Relaxed crystal structures

Ba4In2O (I41/amd), relaxed in r2SCAN:
{"group": "I4_1/amd", "origin": 2, "cell": {"a": 5.516, "c": 30.759}, "sites": [["Ba", "8e", 0, 0.25, 0.131], ["Ba", "8e", 0, 0.25, 0.788], ["In", "8e", 0, 0.25, 0.287], ["O", "4a", 0, 0.75, 0.125]]}

BaNiO3 (P63cm), relaxed in HSEsol:
{"group": "P6_3cm", "cell": {"a": 9.662, "c": 4.751}, "sites": [["Ba", "6c", 0.3337, 0, 0.25], ["Ni", "2a", 0, 0, 0.0619], ["Ni", "4b", "1/3", "2/3", 0.9528], ["O", "6c", 0.8545, 0, 0.3131], ["O", "12d", 0.1879, 0.6668, 0.2018]]}
